Relaxed structures from a DFT study of an adlayer of SiH on Si-terminated C49-TiSi2(021) (axes a < c < b)

They can include metastable forms and reference structures, such as a clean host or a free molecule. Learned potentials proposed many of the starting structures, and made any amorphous part.

A slab (H16Si76Ti30), relaxed in rev-vdW-DF2 with the first 50 atoms held:
122
Lattice="11.7086 0 0 -1.6479 11.592 0 0 0 25" pbc="T T F"
Si 1.822 2.099 6
Si 10.859 4.418 6
Si 8.188 6.736 6
Si 5.517 9.055 6
Si 2.845 11.373 6
Si 8.806 2.053 6.371
Si 6.135 4.371 6.371
Si 3.464 6.689 6.371
Si 0.793 9.008 6.371
Si 9.83 11.326 6.371
Ti 7.108 0.096 7.026
Ti 4.437 2.414 7.026
Ti 1.766 4.732 7.026
Ti -0.906 7.051 7.026
Ti 8.132 9.369 7.026
Ti 11.299 2.226 7.299
Ti 8.627 4.544 7.299
Ti 5.956 6.863 7.299
Ti 3.285 9.181 7.299
Ti 0.614 11.499 7.299
Si 9.6 0.269 7.954
Si 6.929 2.587 7.954
Si 4.258 4.906 7.954
Si 1.586 7.224 7.954
Si -1.085 9.543 7.954
Si 4.876 0.222 8.325
Si 2.205 2.541 8.325
Si -0.466 4.859 8.325
Si 8.571 7.177 8.325
Si 5.9 9.496 8.325
Si 0.732 0.844 9.162
Si 9.77 3.162 9.162
Si 7.098 5.481 9.162
Si 4.427 7.799 9.162
Si 1.756 10.117 9.162
Si 7.717 0.797 9.533
Si 5.045 3.115 9.533
Si 2.374 5.434 9.533
Si -0.297 7.752 9.533
Si 8.74 10.07 9.533
Ti 3.347 1.158 10.188
Ti 0.676 3.477 10.188
Ti 9.713 5.795 10.188
Ti 7.042 8.114 10.188
Ti 4.371 10.432 10.188
Ti 10.209 0.97 10.46
Ti 7.538 3.289 10.46
Ti 4.866 5.607 10.46
Ti 2.195 7.926 10.46
Ti -0.476 10.244 10.46
Si 5.845 1.337 11.093
Si 3.175 3.658 11.087
Si 0.504 5.976 11.135
Si 9.538 8.29 11.141
Si 6.864 10.624 11.093
Si 1.139 1.253 11.445
Si 10.118 3.598 11.472
Si 7.484 5.911 11.479
Si 4.796 8.266 11.472
Si 2.132 10.559 11.486
Si 6.016 4.239 12.28
Si 9.744 11.178 12.333
Si 3.344 6.597 12.352
Si 0.661 8.888 12.365
Si 8.75 1.999 12.482
Si 3.954 1.854 12.684
Si 1.358 4.149 12.736
Si 7.639 8.824 12.746
Si 4.958 11.153 12.732
Si 10.355 6.483 12.756
Ti 11.339 2.18 13.207
Ti 5.929 6.882 13.303
Ti 3.269 9.189 13.342
Ti 8.601 4.521 13.404
Ti 0.63 11.537 13.359
Ti 6.44 2.078 13.529
Ti 3.806 4.381 13.528
Ti 7.494 11.32 13.515
Ti 1.107 6.727 13.629
Ti 10.128 8.993 13.676
Si -0.561 4.59 14.191
Si 8.371 6.937 14.173
Si 4.827 0.225 14.349
Si 5.797 9.496 14.284
Si 2.133 2.435 14.379
Si 6.137 4.712 14.633
Si 3.754 7.045 14.672
Si 1.074 9.403 14.668
Si -1.541 11.59 14.685
Si 10.026 1.595 15.212
Si 7.751 0.767 15.335
Si 4.706 2.861 15.3
Si 7.649 3.162 15.588
Si 2.84 5.194 15.74
Si 8.419 10.327 15.678
Si 6.459 7.141 15.842
Si -0.23 7.901 15.816
Si 0.544 5.628 15.998
Si 9.007 8.101 16.049
Si 9.68 4.436 16.057
Si 3.174 9.105 16.2
Si 2.05 0.039 16.297
Si 5.476 9.088 16.593
Si 2.717 11.38 16.63
Si 1.452 2.32 16.675
H 7.46 0.399 16.761
H 4.703 2.864 16.802
H 6.737 6.076 16.882
H 7.298 3.331 17.047
H 9.319 5.514 17.041
Si 10.854 2.606 17.101
H 3.401 5.403 17.127
H 2.434 8.167 17.118
H 8.491 10.862 17.088
H 0.054 8.323 17.227
H -0.307 10.63 17.176
H 0.182 5.475 17.448
H 9.107 7.722 17.496
H 5.093 0.51 17.733
H 2.334 2.997 17.691
H 6.13 9.852 17.709
H 10.342 2.278 18.479

A slab (H17Si77Ti30), relaxed in rev-vdW-DF2 with the first 50 atoms held:
124
Lattice="11.7086 0 0 -1.6479 11.592 0 0 0 25" pbc="T T F"
Si 1.822 2.099 6
Si 10.859 4.418 6
Si 8.188 6.736 6
Si 5.517 9.055 6
Si 2.845 11.373 6
Si 8.806 2.053 6.371
Si 6.135 4.371 6.371
Si 3.464 6.689 6.371
Si 0.793 9.008 6.371
Si 9.83 11.326 6.371
Ti 7.108 0.096 7.026
Ti 4.437 2.414 7.026
Ti 1.766 4.732 7.026
Ti -0.906 7.051 7.026
Ti 8.132 9.369 7.026
Ti 11.299 2.226 7.299
Ti 8.627 4.544 7.299
Ti 5.956 6.863 7.299
Ti 3.285 9.181 7.299
Ti 0.614 11.499 7.299
Si 9.6 0.269 7.954
Si 6.929 2.587 7.954
Si 4.258 4.906 7.954
Si 1.586 7.224 7.954
Si -1.085 9.543 7.954
Si 4.876 0.222 8.325
Si 2.205 2.541 8.325
Si -0.466 4.859 8.325
Si 8.571 7.177 8.325
Si 5.9 9.496 8.325
Si 0.732 0.844 9.162
Si 9.77 3.162 9.162
Si 7.098 5.481 9.162
Si 4.427 7.799 9.162
Si 1.756 10.117 9.162
Si 7.717 0.797 9.533
Si 5.045 3.115 9.533
Si 2.374 5.434 9.533
Si -0.297 7.752 9.533
Si 8.74 10.07 9.533
Ti 3.347 1.158 10.188
Ti 0.676 3.477 10.188
Ti 9.713 5.795 10.188
Ti 7.042 8.114 10.188
Ti 4.371 10.432 10.188
Ti 10.209 0.97 10.46
Ti 7.538 3.289 10.46
Ti 4.866 5.607 10.46
Ti 2.195 7.926 10.46
Ti -0.476 10.244 10.46
Si 5.835 1.333 11.075
Si 3.157 3.654 11.089
Si 0.508 5.98 11.134
Si 9.544 8.291 11.135
Si 6.868 10.616 11.077
Si 1.117 1.288 11.488
Si 10.164 3.628 11.492
Si 7.482 5.911 11.478
Si 4.778 8.249 11.47
Si 2.124 10.536 11.484
Si 8.715 1.915 12.292
Si 6.025 4.223 12.264
Si 9.74 11.184 12.341
Si 3.338 6.579 12.371
Si 0.661 8.851 12.379
Si 3.947 1.848 12.69
Si 10.329 6.497 12.748
Si 7.642 8.852 12.709
Si 4.976 11.174 12.707
Si 1.291 4.176 12.754
Ti 5.923 6.896 13.343
Ti 11.277 2.251 13.367
Ti 8.595 4.503 13.373
Ti 3.261 9.171 13.391
Ti 0.625 11.503 13.355
Ti 6.486 2.061 13.473
Ti 3.823 4.342 13.492
Ti 7.515 11.281 13.513
Ti 1.106 6.643 13.695
Ti 10.114 9.016 13.671
Si 8.352 6.997 14.138
Si -0.605 4.704 14.239
Si 5.714 9.429 14.151
Si 4.831 0.194 14.279
Si 2.175 2.504 14.346
Si 0.091 0.105 14.644
Si 9.031 1.957 14.615
Si 6.108 4.752 14.609
Si 3.662 6.985 14.745
Si 1.071 9.357 14.677
Si 4.87 2.818 15.271
Si 7.428 3.206 15.68
Si 2.766 4.992 15.685
Si 8.946 5.3 15.909
Si 5.819 6.951 15.94
Si 8.856 10.302 15.914
Si 6.538 10.686 16.022
Si -0.108 7.866 16.05
Si 9.282 7.884 16.056
Si 11.049 2.294 16.177
Si 3.395 9.118 16.218
Si 0.588 11.517 16.186
H 7.566 0.315 16.642
Si 1.644 2.141 16.629
Si 0.768 5.761 16.648
Si 2.884 11.375 16.582
H 4.696 2.803 16.761
H 7.744 5.699 16.781
H 5.489 5.846 16.921
H 10.356 1.256 17.043
H 3.497 4.902 16.997
H 2.514 8.272 17.11
H -0.155 10.622 17.131
H 7.443 3.054 17.174
Si 10.675 4.387 17.167
Si 5.579 8.905 17.155
H 0.136 8.586 17.347
H 9.352 10.515 17.314
H 8.677 7.901 17.429
H 5.24 0.581 17.645
H 2.274 2.842 17.804
H 1.423 6.239 17.936
H 10.425 4.32 18.655
H 5.638 8.794 18.653

A slab (H17Si77Ti30), relaxed in rev-vdW-DF2 with the first 50 atoms held:
124
Lattice="11.7086 0 0 -1.6479 11.592 0 0 0 25" pbc="T T F"
Si 1.822 2.099 6
Si 10.859 4.418 6
Si 8.188 6.736 6
Si 5.517 9.055 6
Si 2.845 11.373 6
Si 8.806 2.053 6.371
Si 6.135 4.371 6.371
Si 3.464 6.689 6.371
Si 0.793 9.008 6.371
Si 9.83 11.326 6.371
Ti 7.108 0.096 7.026
Ti 4.437 2.414 7.026
Ti 1.766 4.732 7.026
Ti -0.906 7.051 7.026
Ti 8.132 9.369 7.026
Ti 11.299 2.226 7.299
Ti 8.627 4.544 7.299
Ti 5.956 6.863 7.299
Ti 3.285 9.181 7.299
Ti 0.614 11.499 7.299
Si 9.6 0.269 7.954
Si 6.929 2.587 7.954
Si 4.258 4.906 7.954
Si 1.586 7.224 7.954
Si -1.085 9.543 7.954
Si 4.876 0.222 8.325
Si 2.205 2.541 8.325
Si -0.466 4.859 8.325
Si 8.571 7.177 8.325
Si 5.9 9.496 8.325
Si 0.732 0.844 9.162
Si 9.77 3.162 9.162
Si 7.098 5.481 9.162
Si 4.427 7.799 9.162
Si 1.756 10.117 9.162
Si 7.717 0.797 9.533
Si 5.045 3.115 9.533
Si 2.374 5.434 9.533
Si -0.297 7.752 9.533
Si 8.74 10.07 9.533
Ti 3.347 1.158 10.188
Ti 0.676 3.477 10.188
Ti 9.713 5.795 10.188
Ti 7.042 8.114 10.188
Ti 4.371 10.432 10.188
Ti 10.209 0.97 10.46
Ti 7.538 3.289 10.46
Ti 4.866 5.607 10.46
Ti 2.195 7.926 10.46
Ti -0.476 10.244 10.46
Si 5.84 1.335 11.105
Si 3.159 3.662 11.098
Si 0.511 5.974 11.123
Si 9.547 8.277 11.145
Si 6.851 10.64 11.092
Si 1.146 1.271 11.47
Si 10.127 3.611 11.488
Si 7.453 5.914 11.497
Si 4.818 8.254 11.503
Si 2.147 10.565 11.503
Si 5.989 4.212 12.256
Si 9.754 11.198 12.347
Si 3.387 6.612 12.391
Si 0.676 8.9 12.361
Si 8.759 2.002 12.492
Si 3.924 1.865 12.69
Si 1.282 4.153 12.682
Si 7.639 8.853 12.675
Si 4.936 11.124 12.718
Si 10.363 6.465 12.781
Ti 11.319 2.195 13.236
Ti 8.57 4.543 13.383
Ti 3.287 9.129 13.384
Ti 0.624 11.517 13.375
Ti 6.44 2.056 13.543
Ti 3.751 4.387 13.519
Ti 5.915 6.854 13.451
Ti 7.504 11.314 13.536
Ti 1.142 6.68 13.568
Ti 10.138 9.027 13.66
Si 8.379 7.036 14.113
Si 5.827 9.487 14.302
Si 4.784 0.289 14.401
Si -0.487 4.579 14.449
Si 2.167 2.496 14.521
Si 6.072 4.542 14.587
Si 0.104 0.05 14.694
Si 1.078 9.325 14.669
Si 3.596 6.908 14.975
Si 9.975 1.691 15.292
Si 4.629 2.786 15.344
Si 2 5.064 15.281
Si 7.701 0.658 15.357
Si 7.853 3.084 15.494
Si 8.546 10.229 15.588
Si 0.046 7.514 15.709
Si 8.958 5.371 15.844
Si 4.023 9.446 15.881
Si 6.144 6.653 16.035
Si 9.472 7.913 15.988
Si 0.558 11.295 16.285
H 7.61 5.94 16.643
H 5.532 5.41 16.707
Si 2.868 11.28 16.698
H 7.525 0.375 16.824
Si 1.707 1.952 16.806
H 4.798 2.925 16.831
H 1.886 4.918 16.773
H 7.432 3.339 16.921
Si 10.832 4.495 16.861
H 0.505 7.824 17.106
H -0.255 10.365 17.15
H 8.453 10.504 17.062
Si 11.117 2.199 17.273
H 8.969 7.962 17.4
Si 3.478 6.714 17.53
Si 5.216 8.233 17.496
H 5.107 0.489 17.825
H -0.175 5.456 17.776
H 2.527 2.64 17.864
H 2.176 7.275 18.013
H 3.698 5.387 18.192
H 10.669 1.728 18.63
H 5.893 8.985 18.602

A slab (H17Si77Ti30), relaxed in rev-vdW-DF2 with the first 50 atoms held:
124
Lattice="11.7086 0 0 -1.6479 11.592 0 0 0 25" pbc="T T F"
Si 1.822 2.099 6
Si 10.859 4.418 6
Si 8.188 6.736 6
Si 5.517 9.055 6
Si 2.845 11.373 6
Si 8.806 2.053 6.371
Si 6.135 4.371 6.371
Si 3.464 6.689 6.371
Si 0.793 9.008 6.371
Si 9.83 11.326 6.371
Ti 7.108 0.096 7.026
Ti 4.437 2.414 7.026
Ti 1.766 4.732 7.026
Ti -0.906 7.051 7.026
Ti 8.132 9.369 7.026
Ti 11.299 2.226 7.299
Ti 8.627 4.544 7.299
Ti 5.956 6.863 7.299
Ti 3.285 9.181 7.299
Ti 0.614 11.499 7.299
Si 9.6 0.269 7.954
Si 6.929 2.587 7.954
Si 4.258 4.906 7.954
Si 1.586 7.224 7.954
Si -1.085 9.543 7.954
Si 4.876 0.222 8.325
Si 2.205 2.541 8.325
Si -0.466 4.859 8.325
Si 8.571 7.177 8.325
Si 5.9 9.496 8.325
Si 0.732 0.844 9.162
Si 9.77 3.162 9.162
Si 7.098 5.481 9.162
Si 4.427 7.799 9.162
Si 1.756 10.117 9.162
Si 7.717 0.797 9.533
Si 5.045 3.115 9.533
Si 2.374 5.434 9.533
Si -0.297 7.752 9.533
Si 8.74 10.07 9.533
Ti 3.347 1.158 10.188
Ti 0.676 3.477 10.188
Ti 9.713 5.795 10.188
Ti 7.042 8.114 10.188
Ti 4.371 10.432 10.188
Ti 10.209 0.97 10.46
Ti 7.538 3.289 10.46
Ti 4.866 5.607 10.46
Ti 2.195 7.926 10.46
Ti -0.476 10.244 10.46
Si 5.853 1.341 11.126
Si 3.185 3.662 11.084
Si 0.51 5.974 11.092
Si 9.528 8.292 11.136
Si 6.858 10.62 11.109
Si 1.132 1.265 11.458
Si 10.116 3.595 11.482
Si 7.481 5.926 11.495
Si 4.818 8.268 11.502
Si 2.141 10.563 11.492
Si 6.037 4.259 12.309
Si 3.377 6.602 12.329
Si 0.673 8.895 12.349
Si 9.727 11.199 12.331
Si 8.765 1.985 12.526
Si 1.324 4.138 12.647
Si 3.94 1.876 12.703
Si 10.381 6.447 12.735
Si 7.629 8.815 12.737
Si 4.95 11.12 12.777
Ti 11.334 2.204 13.235
Ti 0.617 11.538 13.345
Ti 8.604 4.519 13.38
Ti 5.938 6.88 13.375
Ti 3.232 9.141 13.378
Ti 3.791 4.407 13.519
Ti 1.153 6.682 13.537
Ti 6.444 2.099 13.574
Ti 10.122 9.04 13.627
Ti 7.48 11.255 13.555
Si 8.459 6.944 14.131
Si 4.776 0.223 14.324
Si -0.441 4.692 14.267
Si 5.737 9.415 14.397
Si 2.116 2.538 14.489
Si 0.114 0.038 14.679
Si 0.941 9.359 14.671
Si 6.106 4.662 14.772
Si 3.604 6.866 14.778
Si 10.013 1.6 15.276
Si 4.623 2.777 15.305
Si 2.038 5.085 15.298
Si 7.774 0.743 15.383
Si 7.89 3.116 15.548
Si 0.009 7.423 15.645
Si 8.561 10.223 15.623
Si 6.79 7.25 15.85
Si 9.46 7.972 15.974
Si 9.858 4.489 16.093
Si 2.954 9.332 16.095
Si 0.318 11.587 16.331
Si 2.62 11.569 16.606
H 7.265 8.464 16.668
Si 5.174 9.108 16.733
H 7.498 0.406 16.822
Si 1.468 2.25 16.791
H 4.707 2.885 16.809
H 1.976 5.092 16.802
H 7.52 3.177 17.008
Si 6.097 5.404 17.037
H 9.44 5.542 17.087
Si 4.31 6.88 17.069
H 0.393 7.509 17.099
H 2.242 8.421 17.059
H 8.521 10.598 17.081
Si 10.896 2.613 17.159
H -0.29 10.517 17.207
H 9.274 7.854 17.453
H 5.037 0.621 17.724
H 2.379 2.863 17.817
H 5.779 9.774 17.936
H 6.687 4.892 18.316
H 3.397 6.844 18.261
H 10.363 2.35 18.541
